Crystal record: LaFeIrSi2 (F222)

This crystal was built from LaFeIrSi2 (I-4m2; itself a constructed crystal) by rearranging the Fe and Ir atoms into a pattern of space group F222.

Method
The geometry is from r2SCAN (VASP, 450 eV cutoff) under symmetry constraints. Values from PBEsol (Quantum ESPRESSO) and the machine-learned potential PET-OMat-S follow a separate relaxation.

Computing times, on virtual CPUs of a shared Intel Xeon server
Method | k-points | One run
r2SCAN (VASP) | 6×6×6 | not given
PBEsol (Quantum ESPRESSO) | 6×6×6 | 5.7 min on 16 CPUs
OFR2 (VASP) | 6×6×6 | not given
PET-OMat-S | n/a | under 1 s on 1 CPU
PBEsol+DMFT (w2dynamics) | 8×8×8 | not given
One run is the wall time to compute the 15-atom cell from scratch, at fixed geometry with those k-points, plus any analysis of its bands, orbitals and charges, which differs between methods. DMFT's k-points and times are for primitive cells, which can have fewer atoms, and one run covers its bands and all the iterations of its loop.

The properties listed below are for a state with no moment on Fe. The density of states is a broadened average over interpolated bands, and can be 20% or more from the value at the Fermi level itself. The k-mesh alone can make changes of about 3% in the density of states, so its trend here is hardly resolved.

Structure
The crystal is orthorhombic (F222). Its primitive cell in extended XYZ format, in Å:
15
Lattice="-4.0953 -4.0953 0 2.0477 2.0477 5.0622 -4.1057 8.201 0" pbc="T T T"
Si -4.024 8.272 3.65
Si -4.102 4.102 3.687
Si -0.085 4.028 3.65
Si -6.15 2.055 1.375
Si -1.98 2.133 1.412
Si -6.224 6.071 1.412
Fe -6.129 4.081 2.531
Fe -2.076 4.124 2.531
Fe -0.002 2.049 2.531
Ir -2.049 0.002 2.531
Ir -4.11 6.157 2.531
Ir -4.095 2.047 2.531
La -0.007 0.007 0
La -4.102 4.102 0
La -4.092 -0.003 0

Stability
At 0 K, PET-OMat-S finds no imaginary vibration in a supercell of 60 atoms.

Properties
Formation energy (eV/atom): r2SCAN gives −0.811, PBEsol gives −0.879, PET-OMat-S gives −0.850
Volume per atom (Å³): r2SCAN gives 17.01, PBEsol gives 16.54, PET-OMat-S gives 17.09
Bulk modulus (GPa): PET-OMat-S gives 127
Density of states within 0.4 eV of E_F (states/eV per atom): r2SCAN gives 0.47, PBEsol gives 0.54

It has no band gap in r2SCAN. Dynamical mean-field theory (PBEsol+DMFT in w2dynamics; U = 6.6 eV and J = 0.82 eV on Fe d; no 4f states) describes the paramagnet at 600 K. Such results depend on U and J. The paramagnet is a Fermi liquid. It has a mass enhancement of 1.2 and no large unscreened d moment.